Relaxed point defects in Cu2CdSnTe2Se2 (Fmm2)

Each is one defect in a periodic cell, named by the atoms that it adds and removes. Nearby atoms may have rearranged, and its site needn't be the most stable one. Unless it was free, the lattice is the bulk crystal's, which may come from another functional.

One Cd vacancy (Cd5Cu12Se12Sn6Te12, charge +2), loosely relaxed in r2SCAN+rVV10:
47
Lattice="-4.2546 8.5413 5.9196 -4.2546 8.5413 -5.9196 -8.5093 -8.5413 0" pbc="T T T"
Cu -6.445 6.432 -5.865
Cu -10.662 2.046 -5.827
Se -10.744 4.268 -4.774
Se -6.285 4.266 -4.785
Se -6.455 8.571 -4.761
Se -10.618 -0.165 -4.679
Cd -8.512 4.281 -3.307
Sn -8.556 8.57 -3.292
Sn -12.83 4.245 -3.199
Sn -4.224 4.747 -3.164
Sn -8.412 -0.013 -3.145
Te -12.242 -0.828 -2.654
Te -8.535 -2.199 -1.456
Te -12.659 2.014 -1.544
Te -4.265 2.431 -1.456
Te -8.407 6.417 -1.5
Te -8.462 10.651 -1.452
Te -8.506 2.165 -1.442
Te -12.681 6.386 -1.4
Cu -6.264 10.626 -0.161
Cu -6.363 2.124 -0.067
Cu -14.823 6.317 -0.068
Cu -6.416 -2.139 -0.032
Cu -10.628 2.149 -0.008
Cu -2.211 2.116 -0.009
Cu -10.527 6.363 -0.035
Cu -10.537 10.672 0.02
Cu -10.406 -2.08 0.234
Cu -6.743 6.392 0.396
Se -6.426 0 1.113
Se -2.168 4.28 1.13
Se -10.65 8.51 1.127
Se -6.489 12.734 1.074
Se -10.749 0.028 1.189
Se -10.627 4.248 1.16
Se -6.548 4.207 1.236
Se -6.319 8.564 1.154
Cd -12.875 4.204 2.631
Cd -8.553 0.034 2.731
Cd -4.341 4.306 2.732
Cd -8.501 8.758 2.738
Sn -8.633 4.286 2.847
Sn -4.311 8.561 2.808
Te -8.527 6.521 4.498
Te -12.768 2.144 4.564
Te -8.506 2.125 4.633
Te -4.263 6.42 4.56

One Cd vacancy (Cd5Cu12Se12Sn6Te12, charge -2), loosely relaxed in HSE06:
47
Lattice="-4.2546 8.5413 5.9196 -4.2546 8.5413 -5.9196 -8.5093 -8.5413 0" pbc="T T T"
Cu -10.611 2.067 -5.846
Cu -6.375 6.479 -5.826
Se -10.744 4.26 -4.693
Se -6.29 4.268 -4.692
Se -10.62 -0.008 -4.617
Se -6.391 8.547 -4.571
Sn -8.556 0.006 -3.204
Cd -8.518 4.28 -3.202
Sn -8.482 8.562 -3.192
Sn -12.784 4.162 -3.071
Sn -4.257 4.406 -3.071
Te -12.765 1.87 -1.634
Te -4.243 6.681 -1.62
Te -8.511 -2.099 -1.43
Te -8.505 2.108 -1.44
Te -4.215 2.203 -1.417
Te -12.771 6.367 -1.429
Te -8.486 6.455 -1.432
Te -8.486 10.671 -1.434
Cu -10.743 -2.161 -0.069
Cu -10.742 2.121 -0.093
Cu -6.263 6.397 -0.078
Cu -6.27 10.679 -0.064
Cu -6.37 -2.154 -0.004
Cu -6.371 2.128 -0.009
Cu -10.628 6.384 -0.011
Cu -10.621 10.679 -0.001
Cu -2.113 2.066 0.082
Cu -14.876 6.46 0.065
Se -10.543 -4.269 1.199
Se -10.744 -0.008 1.196
Se -6.33 -0.012 1.21
Se -10.576 4.229 1.174
Se -6.469 4.286 1.187
Se -10.703 8.534 1.208
Se -6.303 8.531 1.196
Se -6.498 12.794 1.201
Cd -8.542 -0.021 2.716
Cd -12.798 4.284 2.699
Cd -4.248 4.285 2.701
Cd -8.51 8.591 2.724
Sn -8.523 4.279 2.757
Sn -4.267 8.55 2.777
Te -12.743 2.141 4.515
Te -8.507 2.154 4.487
Te -8.47 6.406 4.499
Te -4.246 6.428 4.513

One Cd vacancy (Cd5Cu12Se12Sn6Te12, charge -1, atomic moments summing to 0.8 μB), relaxed in HSE06:
47
Lattice="-4.2546 8.5413 5.9196 -4.2546 8.5413 -5.9196 -8.5093 -8.5413 0" pbc="T T T"
Cu -10.616 2.064 -5.853
Cu -6.367 6.473 -5.826
Se -10.753 4.254 -4.696
Se -6.293 4.272 -4.695
Se -10.619 -0.014 -4.627
Se -6.381 8.543 -4.574
Sn -8.547 0.009 -3.193
Cd -8.529 4.284 -3.212
Sn -8.486 8.57 -3.212
Sn -12.801 4.157 -3.084
Sn -4.255 4.395 -3.086
Te -12.76 1.875 -1.651
Te -4.257 6.671 -1.623
Te -8.518 -2.109 -1.431
Te -8.516 2.124 -1.43
Te -4.221 2.204 -1.415
Te -12.751 6.369 -1.425
Te -8.483 6.45 -1.437
Te -8.474 10.679 -1.431
Cu -10.756 -2.172 -0.077
Cu -10.749 2.12 -0.086
Cu -6.282 6.402 -0.056
Cu -6.26 10.67 -0.061
Cu -6.378 -2.157 -0.003
Cu -6.379 2.127 -0.004
Cu -10.617 6.382 0.002
Cu -10.601 10.685 0.009
Cu -2.118 2.058 0.075
Cu -14.852 6.459 0.068
Se -10.557 -4.276 1.192
Se -10.745 -0.013 1.192
Se -6.342 -0.013 1.207
Se -10.57 4.226 1.178
Se -6.471 4.282 1.189
Se -10.695 8.532 1.201
Se -6.295 8.53 1.2
Se -6.485 12.795 1.188
Cd -8.552 -0.007 2.713
Cd -12.794 4.283 2.698
Cd -4.257 4.3 2.704
Cd -8.508 8.592 2.728
Sn -12.767 0.012 2.787
Sn -8.528 4.297 2.765
Te -12.744 2.142 4.514
Te -8.494 2.154 4.506
Te -8.472 6.418 4.505
Te -4.236 6.429 4.521
